Relaxed structures: AgAl with Au on 2 of 10 Ag sites

The cell and atoms relaxed within their starting symmetry. The learned potential PET-MAD chose the sites of any additives.

The crystal (Ag8Al10Au2), relaxed in r2SCAN:
{"group": "P-1", "cell": {"a": 5.076, "b": 7.781, "c": 9.494, "alpha": 103.63, "beta": 100.4, "gamma": 108.89}, "sites": [["Ag", "2i", 0.0061, 0.7535, 0.631], ["Ag", "2i", 0.2017, 0.1523, 0.6338], ["Ag", "2i", 0.4008, 0.0511, 0.3693], ["Ag", "2i", 0.4028, 0.5555, 0.6307], ["Al", "2i", 0.0019, 0.7519, 0.1245], ["Al", "2i", 0.2, 0.1491, 0.1251], ["Al", "2i", 0.201, 0.6507, 0.8751], ["Al", "2i", 0.3984, 0.0494, 0.8758], ["Al", "2i", 0.4004, 0.5488, 0.1243], ["Au", "2i", 0.1908, 0.6422, 0.3531]]}
